Relaxed structures from a DFT study of interstitial C near the interface of SiO2 on the polar faces of 4H-SiC

They can include metastable forms and reference structures, such as a clean host or a free molecule. Learned potentials proposed many of the starting structures, and made any amorphous part.

A periodic cell (C92H8O63Si120, charge +2), relaxed in r2SCAN:
283
Lattice="11.0972 0 0 -0.4268 11.089 0 -0.8096 0.6209 25.9901" pbc="T T T"
C 4.075 4.636 0.491
C 4.94 1.637 0.628
C 3.185 7.626 0.609
C 10.865 0.108 0.739
C 7.975 1.039 0.71
C 1.898 2.382 0.737
C 0.984 5.302 0.707
C 6.173 6.865 0.678
C 8.292 9.024 0.682
C 2.33 10.559 0.735
C 10.026 3.05 0.763
C 7.047 3.891 0.752
C 9.198 6.068 0.793
C 0.197 8.288 0.784
C 5.316 9.816 0.763
Si 2.767 5.855 1.142
Si 3.637 2.9 1.205
Si 7.049 10.319 1.235
Si 1.471 0.659 1.348
Si 6.609 2.175 1.311
Si 5.753 5.133 1.264
Si 7.867 7.321 1.327
Si 4.891 8.084 1.305
Si 1.909 8.818 1.315
Si 4.044 11.042 1.33
Si 0.617 3.579 1.353
Si 8.753 4.32 1.356
Si -0.211 6.586 1.411
Si 9.997 9.498 1.351
Si 9.65 1.36 1.461
C 3.632 2.9 3.142
C 2.764 5.846 3.11
C 1.484 0.667 3.239
C 6.614 2.153 3.208
C 0.633 3.61 3.242
C 8.753 4.364 3.235
C 5.744 5.116 3.173
C 7.89 7.32 3.219
C 4.893 8.071 3.199
C 1.918 8.806 3.215
C 10.015 9.521 3.243
C 7.051 10.309 3.167
C 4.048 11.035 3.218
C 9.623 1.384 3.302
C -0.206 6.575 3.273
Si 6.189 0.426 3.814
Si 3.198 1.179 3.818
Si 8.329 2.637 3.836
Si 5.325 3.392 3.797
Si 2.353 4.13 3.787
Si 7.453 5.596 3.826
Si 4.462 6.342 3.797
Si 1.511 7.074 3.828
Si 6.606 8.571 3.809
Si 3.62 9.303 3.83
Si 0.229 1.895 3.889
Si 10.462 4.847 3.862
Si 9.596 7.805 3.865
Si 0.633 10.027 3.855
Si 8.741 10.75 3.868
C 6.19 0.419 5.718
C 3.199 1.173 5.737
C 8.345 2.643 5.715
C 5.332 3.386 5.709
C 2.355 4.133 5.716
C 7.456 5.597 5.733
C 4.466 6.345 5.718
C 1.508 7.076 5.739
C 6.601 8.566 5.724
C 3.619 9.297 5.739
C 0.224 1.898 5.777
C 10.464 4.855 5.753
C 9.597 7.809 5.76
C 0.635 10.031 5.765
C 8.738 10.757 5.764
Si 6.644 2.153 6.267
Si 3.624 2.903 6.322
Si 8.751 4.368 6.337
Si 5.741 5.115 6.334
Si 7.876 7.33 6.344
Si 4.052 11.015 6.321
Si 1.498 0.669 6.381
Si 9.604 1.398 6.35
Si 0.655 3.631 6.358
Si 2.776 5.848 6.365
Si -0.202 6.582 6.352
Si 4.898 8.067 6.352
Si 1.918 8.798 6.37
Si 10.021 9.533 6.38
Si 7.028 10.278 6.367
C 6.673 2.155 8.134
C 9.604 1.396 8.24
C 8.755 4.368 8.232
C 5.731 5.114 8.242
C -0.202 6.587 8.242
C 7.866 7.336 8.234
C 1.496 0.673 8.296
C 3.632 2.89 8.259
C 0.664 3.631 8.254
C 2.769 5.839 8.285
C 4.891 8.068 8.269
C 1.919 8.801 8.279
C 10.017 9.539 8.279
C 7.019 10.284 8.283
C 4.051 11.014 8.252
Si 4.98 1.668 8.603
Si 10.054 3.112 8.833
Si 7.021 3.876 8.785
Si 9.172 6.125 8.814
Si 7.908 0.92 8.866
Si 1.921 2.402 8.914
Si 4.039 4.607 8.916
Si 1.057 5.352 8.906
Si 6.168 6.835 8.882
Si 3.192 7.565 8.914
Si 0.201 8.304 8.893
Si 8.301 9.047 8.897
Si 5.315 9.784 8.914
Si 2.34 10.524 8.902
Si -0.652 11.265 8.898
C 5.262 1.731 10.456
C 10.033 3.098 10.708
C 6.981 3.871 10.663
C 9.151 6.13 10.674
C 7.908 0.911 10.81
C 1.853 2.412 10.847
C 1.034 5.348 10.831
C 6.15 6.821 10.792
C 3.179 7.565 10.837
C 0.168 8.291 10.796
C 8.274 9.046 10.802
C 2.282 10.498 10.815
C -0.673 11.267 10.802
C 4.01 4.591 10.86
C 5.282 9.791 10.852
Si 8.744 4.379 11.105
C 4.385 1.537 11.342
Si 1.441 0.667 11.442
Si 5.748 5.093 11.413
Si -0.277 6.564 11.415
Si 7.865 7.3 11.402
Si 1.853 8.758 11.448
Si 9.992 9.539 11.412
Si 9.616 1.422 11.466
Si 6.839 2.236 11.503
Si 0.551 3.646 11.479
Si 2.732 5.859 11.488
Si 4.889 8.033 11.492
Si 7.01 10.274 11.464
Si 3.357 3.063 11.715
Si 3.902 10.745 11.661
C 8.705 4.33 12.832
C 1.459 0.675 13.294
C 5.789 5.074 13.286
C -0.316 6.531 13.319
C 7.876 7.266 13.299
C 1.849 8.786 13.325
C 9.994 9.556 13.28
C 7.002 10.274 13.346
C 9.565 1.448 13.447
C 6.581 2.167 13.378
C 0.528 3.628 13.434
C 2.747 5.858 13.399
C 4.895 8.04 13.438
C 3.983 10.923 13.517
C 3.513 2.955 13.604
Si 7.609 5.438 13.817
Si 8.346 2.88 13.921
Si 10.161 4.796 13.874
Si 1.381 7.07 13.944
Si 9.568 7.815 13.877
Si 0.588 10.038 13.925
Si 6.158 0.403 14.007
Si 3.121 1.132 14.047
Si 0.203 1.873 14.031
Si 5.326 3.426 14.011
Si 4.526 6.287 13.964
Si 6.642 8.516 13.996
Si 8.712 10.769 13.96
Si 2.169 4.231 14.146
Si 3.519 9.157 14.123
C 8.685 4.409 15.166
H 1.224 7.147 15.391
O 9.511 7.948 15.502
O 6.051 0.473 15.607
O 5.536 3.622 15.626
O 4.765 6.14 15.581
O 6.968 8.565 15.62
O 0.632 10.211 15.564
O 8.712 10.517 15.585
O 2.925 1.003 15.662
O 0.415 1.664 15.68
O 1.859 4.524 15.729
O 3.277 8.886 15.712
Si 8.465 9.009 16.174
Si 1.487 0.534 16.287
H 8.663 4.445 16.252
Si 5.155 4.897 16.57
Si 6.215 0.753 17.189
H 10.414 1.847 17.161
Si 2.343 5.122 17.176
O 2.407 6.733 17.167
Si 3.051 8.222 17.2
O 7.453 1.776 17.327
O 3.823 4.515 17.393
O 6.228 5.286 17.696
O 8.738 8.964 17.733
O 4.88 1.466 17.773
O 4.529 8.157 17.821
O 6.055 10.391 17.867
O 1.188 11.5 17.875
O 10.012 1.551 17.987
O 2.07 9.11 18.118
Si 8.594 2.166 18.413
O 1.464 4.557 18.397
O 8.696 3.791 18.515
O 8.936 6.49 18.715
Si 5.56 9.061 18.669
Si 8.376 7.991 18.978
Si 1.452 10.326 19
O 6.763 8.065 19.069
Si 4.542 2.21 19.184
O 2.976 2.581 19.305
Si 5.867 5.042 19.307
O 5.465 3.487 19.444
Si 8.696 5.083 19.502
Si 1.866 3.67 19.715
O 0.028 10.014 19.669
O 8.136 1.458 19.791
H 4.812 5.936 19.774
O 4.82 9.553 19.997
O 7.224 5.234 20.164
O 2.478 10.675 20.218
O 4.961 1.152 20.318
O 0.517 2.961 20.256
O 9.02 8.597 20.312
O 9.81 4.868 20.641
Si 4.038 10.76 20.708
Si 10.067 9.703 20.85
O 2.432 4.629 20.918
Si 8.649 1.177 21.296
Si -0.533 3.605 21.328
O 9.242 11.006 21.331
O 9.48 2.498 21.748
O 1.058 6.709 21.749
O -0.233 9.043 22.093
O 7.333 0.927 22.219
Si 1.64 5.257 22.195
O 4.509 10.653 22.251
O 0.389 4.24 22.523
Si 0.199 7.647 22.754
Si 5.617 11.515 23.081
O 9.97 6.802 23.188
O 2.524 5.532 23.523
O 5.225 1.571 23.839
O 1.145 7.922 24.047
O 8.835 4.468 24.086
O 4.105 3.705 24.203
O 9.789 2.037 24.304
O 5.094 5.987 24.298
O 3.949 8.18 24.251
O 6.694 8.243 24.256
O 2.407 10.118 24.317
O 8.717 10.377 24.312
O 6.164 10.65 24.319
O 0.01 11.226 24.311
O 2.619 1.59 24.35
Si 9.599 5.882 24.453
Si 3.688 5.183 24.592
Si 4.071 2.211 24.732
Si 2.455 8.562 24.744
Si 5.336 7.513 24.794
Si 7.331 9.665 24.815
Si 1.509 11.317 24.877
Si 9.645 11.624 24.86
Si 8.812 3.124 25.02
O 7.463 2.138 25.304
O -0.085 5.661 25.271
O 8.568 6.779 25.339
H 1.006 3.014 25.632
H 6.268 4.504 25.647
H -0.632 8.862 25.679
H 4.471 10.444 25.661

A periodic cell (C92H8O63Si120, charge +2), relaxed in r2SCAN:
283
Lattice="11.0972 0 0 -0.4268 11.089 0 -0.8096 0.6209 25.9901" pbc="T T T"
C 4.062 4.634 0.494
C 4.929 1.633 0.632
C 3.172 7.624 0.612
C 10.849 0.108 0.748
C 7.96 1.037 0.719
C 1.884 2.38 0.743
C 0.971 5.3 0.711
C 6.159 6.862 0.685
C 8.277 9.023 0.689
C 2.316 10.557 0.741
C 10.011 3.048 0.77
C 7.032 3.887 0.762
C 9.183 6.064 0.802
C 0.183 8.286 0.789
C 5.303 9.813 0.769
Si 2.754 5.853 1.144
Si 3.625 2.897 1.209
Si 7.034 10.317 1.246
Si 6.595 2.171 1.322
Si 5.739 5.13 1.27
Si 7.853 7.319 1.333
Si 4.878 8.082 1.311
Si 1.896 8.816 1.319
Si 4.032 11.04 1.338
Si 1.457 0.658 1.354
Si 0.602 3.576 1.357
Si 8.737 4.314 1.369
Si -0.225 6.583 1.416
Si 9.982 9.496 1.356
Si 9.632 1.361 1.473
C 3.619 2.897 3.147
C 2.75 5.844 3.11
C 1.467 0.665 3.245
C 6.595 2.148 3.218
C 0.616 3.607 3.246
C 5.73 5.112 3.18
C 7.876 7.317 3.225
C 4.879 8.069 3.205
C 1.904 8.803 3.217
C 9.999 9.518 3.247
C 7.034 10.308 3.179
C 4.034 11.033 3.226
C 9.6 1.385 3.317
C 8.734 4.354 3.251
C -0.222 6.569 3.278
Si 6.171 0.425 3.833
Si 3.183 1.175 3.825
Si 5.314 3.388 3.807
Si 2.337 4.128 3.786
Si 7.439 5.593 3.835
Si 4.448 6.339 3.8
Si 1.496 7.071 3.829
Si 6.591 8.568 3.816
Si 3.605 9.302 3.84
Si 0.208 1.893 3.895
Si 8.299 2.63 3.865
Si 10.444 4.842 3.869
Si 9.582 7.801 3.869
Si 0.618 10.022 3.856
Si 8.725 10.747 3.877
C 6.17 0.415 5.74
C 3.183 1.172 5.744
C 5.321 3.385 5.718
C 2.337 4.133 5.709
C 7.444 5.594 5.741
C 4.455 6.342 5.719
C 1.492 7.073 5.739
C 6.59 8.563 5.73
C 3.605 9.298 5.747
C 0.198 1.895 5.783
C 8.298 2.63 5.76
C 10.441 4.848 5.762
C 9.585 7.804 5.763
C 0.62 10.024 5.763
C 8.724 10.752 5.772
Si 6.586 2.138 6.341
Si 3.616 2.908 6.311
Si 0.638 3.629 6.348
Si 5.732 5.114 6.339
Si 7.866 7.326 6.348
Si 1.476 0.66 6.368
Si 9.575 1.392 6.368
Si 8.728 4.358 6.358
Si 2.762 5.848 6.359
Si -0.216 6.577 6.355
Si 4.885 8.065 6.353
Si 1.906 8.796 6.375
Si 10.009 9.527 6.381
Si 7.015 10.275 6.376
Si 4.037 11.017 6.351
C 6.572 2.132 8.249
C 3.621 2.938 8.217
C 5.732 5.118 8.244
C -0.211 6.577 8.247
C 7.865 7.332 8.238
C 1.464 0.659 8.281
C 9.567 1.391 8.26
C 0.648 3.628 8.252
C 8.734 4.351 8.256
C 2.759 5.851 8.279
C 4.886 8.063 8.266
C 1.906 8.804 8.281
C 10.01 9.53 8.281
C 7.014 10.28 8.286
C 4.038 11.004 8.271
Si 4.849 1.645 8.809
Si 1.927 2.382 8.807
Si 10.046 3.1 8.841
Si 6.991 3.861 8.824
Si 9.164 6.113 8.821
Si 7.86 0.918 8.902
Si 4.04 4.634 8.892
Si 1.058 5.347 8.895
Si 6.169 6.838 8.881
Si 3.185 7.575 8.909
Si 0.2 8.297 8.894
Si 8.297 9.045 8.896
Si 5.314 9.778 8.904
Si 2.332 10.535 8.916
Si -0.679 11.259 8.89
C 3.322 1.617 10.304
C 10.097 3.076 10.723
C 6.975 3.847 10.692
C 9.159 6.11 10.68
C 7.834 0.936 10.833
C 2.079 2.34 10.813
C 4.053 4.651 10.837
C 1.07 5.329 10.825
C 6.172 6.84 10.791
C 3.194 7.565 10.832
C 0.181 8.273 10.798
C 8.288 9.048 10.802
C 5.308 9.782 10.827
C 2.3 10.452 10.827
C -0.694 11.265 10.799
C 4.718 1.686 10.884
Si 8.749 4.349 11.111
Si 1.426 0.564 11.447
Si 5.795 5.122 11.413
Si -0.269 6.548 11.413
Si 7.885 7.302 11.401
Si 10.001 9.52 11.411
Si 9.574 1.423 11.476
Si 6.63 2.206 11.497
Si 0.599 3.664 11.508
Si 2.763 5.87 11.483
Si 4.901 8.05 11.483
Si 1.873 8.741 11.452
Si 7.016 10.277 11.459
Si 3.991 10.881 11.533
Si 3.649 3.102 11.713
C 8.74 4.326 12.837
C 1.475 0.678 13.278
C 5.819 5.082 13.293
C -0.288 6.525 13.317
C 7.9 7.268 13.298
C 1.868 8.783 13.325
C 10.013 9.553 13.279
C 7.017 10.277 13.344
C 9.581 1.446 13.448
C 6.604 2.175 13.405
C 0.578 3.617 13.428
C 2.78 5.859 13.392
C 4.917 8.053 13.424
C 4.015 10.975 13.419
C 3.586 2.941 13.569
Si 7.643 5.439 13.819
Si 8.363 2.876 13.911
Si 10.189 4.793 13.876
Si 1.408 7.067 13.943
Si 9.591 7.81 13.877
Si 0.606 10.029 13.92
Si 6.172 0.416 13.998
Si 3.158 1.131 14.003
Si 0.219 1.866 14.022
Si 5.381 3.432 14.042
Si 4.557 6.303 13.962
Si 6.663 8.522 13.992
Si 8.725 10.767 13.959
Si 2.226 4.224 14.12
Si 3.547 9.192 14.075
C 8.719 4.402 15.168
H 1.24 7.133 15.387
O 9.535 7.946 15.501
O 6.036 0.442 15.6
O 2.952 1.007 15.618
O 4.796 6.167 15.581
O 6.988 8.56 15.615
O 0.655 10.221 15.554
O 8.732 10.513 15.583
O 0.442 1.67 15.666
O 5.556 3.649 15.652
O 1.937 4.502 15.709
O 3.315 8.935 15.678
Si 8.483 9.005 16.171
Si 1.521 0.544 16.267
H 8.701 4.441 16.254
Si 5.186 4.936 16.583
O 2.43 6.755 17.121
Si 6.22 0.745 17.176
H 10.423 1.839 17.161
Si 2.376 5.141 17.158
Si 3.075 8.248 17.159
O 7.457 1.772 17.308
O 3.858 4.56 17.413
O 6.258 5.321 17.71
O 8.752 8.958 17.73
O 4.885 1.459 17.762
O 4.545 8.169 17.797
O 6.076 10.393 17.868
O 1.216 11.513 17.856
O 10.012 1.537 17.979
O 2.088 9.124 18.085
Si 8.594 2.157 18.402
O 1.484 4.579 18.372
O 8.702 3.782 18.509
O 8.942 6.481 18.705
Si 5.574 9.062 18.661
Si 8.387 7.983 18.972
Si 1.467 10.332 18.98
O 6.774 8.064 19.067
Si 4.557 2.215 19.17
O 2.994 2.602 19.286
Si 5.887 5.045 19.315
O 5.493 3.485 19.419
Si 8.708 5.075 19.496
Si 1.881 3.689 19.694
O 0.044 10.017 19.653
O 8.133 1.452 19.781
H 4.829 5.927 19.796
O 4.827 9.553 19.985
O 0.533 2.969 20.227
O 7.243 5.227 20.173
O 2.49 10.677 20.2
O 4.968 1.157 20.308
O 9.042 8.584 20.301
O 9.826 4.863 20.63
Si 4.048 10.764 20.696
Si 10.081 9.699 20.835
O 2.437 4.644 20.903
Si 8.653 1.171 21.285
Si -0.517 3.596 21.311
O 9.243 10.996 21.312
O 9.499 2.486 21.728
O 1.048 6.704 21.75
O -0.226 9.041 22.084
O 7.34 0.929 22.216
Si 1.643 5.256 22.188
O 4.516 10.656 22.24
O 0.402 4.225 22.511
Si 0.192 7.644 22.755
Si 5.619 11.519 23.077
O 9.96 6.804 23.193
O 2.523 5.529 23.518
O 5.218 1.571 23.832
O 1.137 7.918 24.049
O 8.826 4.464 24.088
O 4.099 3.703 24.209
O 9.769 2.034 24.305
O 5.086 5.986 24.304
O 3.938 8.179 24.256
O 6.683 8.243 24.264
O 2.393 10.117 24.321
O 8.709 10.373 24.32
O 6.158 10.653 24.318
O -0.002 11.232 24.319
O 2.613 1.587 24.354
Si 9.586 5.88 24.457
Si 3.68 5.18 24.595
Si 4.066 2.207 24.734
Si 2.444 8.561 24.748
Si 5.325 7.512 24.801
Si 7.319 9.666 24.822
Si 1.498 11.317 24.883
Si 9.632 11.624 24.868
Si 8.796 3.122 25.026
O 7.447 2.137 25.313
O -0.098 5.659 25.274
O 8.55 6.768 25.346
H 0.993 3.012 25.637
H 6.256 4.499 25.657
H -0.647 8.859 25.684
H 4.46 10.444 25.667

A periodic cell (C92H8O63Si120, charge +2), relaxed in r2SCAN:
283
Lattice="11.0972 0 0 -0.4268 11.089 0 -0.8096 0.6209 25.9901" pbc="T T T"
C 4.063 4.635 0.492
C 4.93 1.635 0.633
C 3.174 7.624 0.612
C 10.851 0.109 0.748
C 7.962 1.038 0.718
C 1.886 2.381 0.744
C 0.973 5.3 0.711
C 6.162 6.862 0.684
C 8.28 9.023 0.688
C 2.318 10.558 0.74
C 10.013 3.049 0.771
C 7.035 3.889 0.761
C 9.185 6.064 0.802
C 0.184 8.286 0.788
C 5.304 9.814 0.768
Si 2.756 5.853 1.145
Si 3.626 2.899 1.21
Si 7.036 10.318 1.242
Si 6.596 2.174 1.321
Si 5.74 5.13 1.27
Si 7.856 7.319 1.332
Si 4.88 8.082 1.308
Si 1.897 8.816 1.316
Si 4.033 11.042 1.336
Si 1.459 0.659 1.354
Si 0.605 3.578 1.361
Si 8.739 4.315 1.37
Si -0.224 6.583 1.416
Si 9.984 9.497 1.355
Si 9.634 1.362 1.473
C 3.619 2.899 3.149
C 2.751 5.842 3.113
C 1.468 0.668 3.244
C 6.596 2.151 3.217
C 0.618 3.609 3.249
C 5.731 5.11 3.181
C 7.878 7.317 3.223
C 4.882 8.068 3.2
C 1.905 8.803 3.215
C 10.001 9.519 3.246
C 7.038 10.308 3.173
C 4.036 11.034 3.224
C 9.602 1.386 3.316
C 8.737 4.355 3.251
C -0.221 6.57 3.278
Si 6.177 0.427 3.824
Si 3.184 1.179 3.825
Si 5.311 3.386 3.814
Si 2.339 4.127 3.796
Si 7.439 5.593 3.834
Si 4.45 6.338 3.799
Si 1.498 7.07 3.827
Si 6.594 8.569 3.811
Si 3.608 9.3 3.829
Si 0.21 1.896 3.896
Si 8.3 2.632 3.865
Si 10.445 4.843 3.873
Si 9.583 7.802 3.867
Si 0.62 10.025 3.852
Si 8.728 10.749 3.874
C 6.18 0.415 5.728
C 3.185 1.173 5.744
C 5.314 3.38 5.728
C 2.339 4.128 5.722
C 7.443 5.595 5.738
C 4.455 6.339 5.719
C 1.493 7.072 5.738
C 6.593 8.563 5.725
C 3.61 9.293 5.735
C 0.198 1.9 5.783
C 8.299 2.632 5.759
C 10.442 4.849 5.766
C 9.586 7.807 5.762
C 0.623 10.029 5.761
C 8.727 10.754 5.769
Si 6.588 2.137 6.34
Si 3.61 2.902 6.346
Si 5.732 5.11 6.341
Si 7.867 7.326 6.346
Si 4.89 8.061 6.346
Si 4.048 11.015 6.315
Si 1.475 0.672 6.367
Si 9.578 1.396 6.367
Si 0.638 3.63 6.37
Si 8.726 4.362 6.358
Si 2.763 5.845 6.362
Si -0.217 6.579 6.356
Si 1.909 8.795 6.353
Si 10.012 9.53 6.377
Si 7.021 10.273 6.37
C 6.578 2.12 8.247
C 5.729 5.11 8.242
C -0.212 6.588 8.248
C 7.865 7.332 8.235
C 4.066 10.983 8.224
C 1.462 0.674 8.279
C 9.571 1.396 8.255
C 3.61 2.909 8.265
C 0.648 3.625 8.263
C 8.725 4.357 8.254
C 2.758 5.848 8.279
C 4.894 8.055 8.262
C 1.914 8.797 8.27
C 10.014 9.537 8.278
C 7.023 10.274 8.283
Si 4.853 1.648 8.809
Si 10.039 3.112 8.844
Si 6.985 3.853 8.827
Si 9.162 6.116 8.821
Si 2.33 10.54 8.795
Si 7.871 0.913 8.896
Si 1.925 2.392 8.927
Si 4.035 4.621 8.899
Si 1.049 5.348 8.902
Si 6.173 6.824 8.88
Si 3.196 7.567 8.897
Si 0.202 8.309 8.886
Si 8.305 9.04 8.894
Si 5.329 9.764 8.895
Si -0.676 11.268 8.888
C 3.522 0.866 10.278
C 10.027 3.105 10.718
C 6.945 3.817 10.695
C 9.161 6.126 10.68
C 7.858 0.911 10.825
C 4.03 4.625 10.826
C 1.042 5.37 10.827
C 6.176 6.814 10.79
C 3.208 7.588 10.822
C 0.226 8.342 10.792
C 8.313 9.04 10.802
C 5.348 9.746 10.833
C 2.437 10.677 10.786
C -0.686 11.285 10.797
C 4.752 1.544 10.873
C 1.851 2.473 10.857
Si 8.714 4.358 11.112
Si 5.765 5.09 11.408
Si -0.259 6.582 11.41
Si 7.887 7.298 11.403
Si 10.018 9.553 11.413
Si 1.378 0.765 11.453
Si 9.57 1.446 11.47
Si 6.641 2.15 11.491
Si 0.549 3.676 11.486
Si 2.747 5.859 11.472
Si 4.925 8.024 11.487
Si 1.921 8.765 11.459
Si 7.057 10.262 11.462
Si 3.515 2.994 11.561
Si 4.169 10.857 11.671
C 8.722 4.348 12.839
C 1.475 0.687 13.28
C 5.806 5.081 13.284
C -0.291 6.551 13.312
C 7.898 7.276 13.301
C 1.89 8.822 13.309
C 10.018 9.568 13.28
C 7.026 10.28 13.349
C 9.575 1.46 13.448
C 6.599 2.171 13.397
C 0.544 3.646 13.435
C 2.775 5.871 13.377
C 4.921 8.051 13.43
C 3.572 2.931 13.483
C 4.03 10.966 13.494
Si 7.624 5.447 13.822
Si 8.352 2.894 13.91
Si 10.175 4.812 13.879
Si 1.411 7.082 13.92
Si 9.589 7.826 13.877
Si 0.609 10.055 13.913
Si 6.202 0.427 14.031
Si 3.153 1.16 14
Si 0.21 1.894 14.027
Si 5.343 3.425 13.994
Si 4.551 6.295 13.958
Si 6.668 8.524 13.998
Si 8.734 10.781 13.963
Si 2.218 4.221 14.082
Si 3.561 9.186 14.103
C 8.699 4.421 15.172
H 1.261 7.188 15.366
O 9.536 7.96 15.502
O 0.675 10.228 15.548
O 6.076 0.441 15.627
O 2.95 1.04 15.617
O 5.505 3.623 15.615
O 4.789 6.155 15.577
O 6.989 8.571 15.622
O 8.736 10.524 15.587
O 0.436 1.672 15.67
O 1.967 4.495 15.684
O 3.31 8.92 15.693
Si 8.486 9.016 16.176
Si 1.526 0.554 16.266
H 8.677 4.456 16.258
Si 5.176 4.908 16.562
Si 2.378 5.126 17.142
O 2.424 6.742 17.119
Si 6.229 0.75 17.205
H 10.426 1.835 17.164
Si 3.069 8.233 17.175
O 7.456 1.787 17.334
O 3.859 4.553 17.419
O 6.266 5.277 17.68
O 8.752 8.966 17.735
O 4.883 1.458 17.769
O 4.542 8.166 17.809
O 6.078 10.395 17.893
O 1.225 11.508 17.853
O 10.015 1.531 17.982
O 2.08 9.111 18.096
O 1.478 4.559 18.349
Si 8.606 2.165 18.415
O 8.728 3.788 18.515
O 8.951 6.489 18.71
Si 5.573 9.058 18.674
Si 8.389 7.989 18.976
Si 1.466 10.329 18.982
O 6.775 8.059 19.068
Si 4.55 2.212 19.178
O 2.986 2.594 19.293
Si 5.888 5.037 19.29
O 5.484 3.483 19.432
Si 8.713 5.083 19.498
Si 1.872 3.688 19.684
O 0.042 10.024 19.655
O 8.142 1.462 19.793
H 4.835 5.935 19.752
O 4.826 9.544 20.001
O 0.522 2.978 20.225
O 7.239 5.228 20.154
O 2.491 10.672 20.203
O 4.966 1.152 20.312
O 9.037 8.595 20.306
O 9.819 4.873 20.645
Si 4.046 10.759 20.704
Si 10.081 9.706 20.84
O 2.43 4.653 20.886
Si 8.658 1.178 21.297
Si -0.519 3.605 21.316
O 9.248 11.004 21.322
O 9.501 2.494 21.742
O 1.049 6.71 21.746
O -0.224 9.045 22.086
O 7.342 0.931 22.223
Si 1.647 5.262 22.18
O 4.515 10.658 22.248
O 0.409 4.23 22.511
Si 0.194 7.647 22.754
Si 5.62 11.522 23.081
O 9.963 6.805 23.193
O 2.532 5.535 23.506
O 5.221 1.574 23.837
O 1.139 7.917 24.048
O 8.83 4.465 24.089
O 4.096 3.703 24.208
O 9.773 2.035 24.308
O 5.09 5.985 24.303
O 3.941 8.179 24.256
O 6.685 8.244 24.262
O 2.394 10.116 24.321
O 8.71 10.375 24.319
O 6.159 10.654 24.321
O -0.001 11.231 24.319
O 2.614 1.586 24.354
Si 9.59 5.881 24.457
Si 3.682 5.182 24.591
Si 4.066 2.209 24.735
Si 2.446 8.56 24.748
Si 5.328 7.512 24.8
Si 7.321 9.665 24.821
Si 1.499 11.317 24.883
Si 9.634 11.625 24.868
Si 8.8 3.124 25.028
O 7.45 2.139 25.313
O -0.094 5.66 25.275
O 8.553 6.77 25.346
H 0.994 3.015 25.638
H 6.259 4.501 25.656
H -0.647 8.858 25.682
H 4.46 10.444 25.665
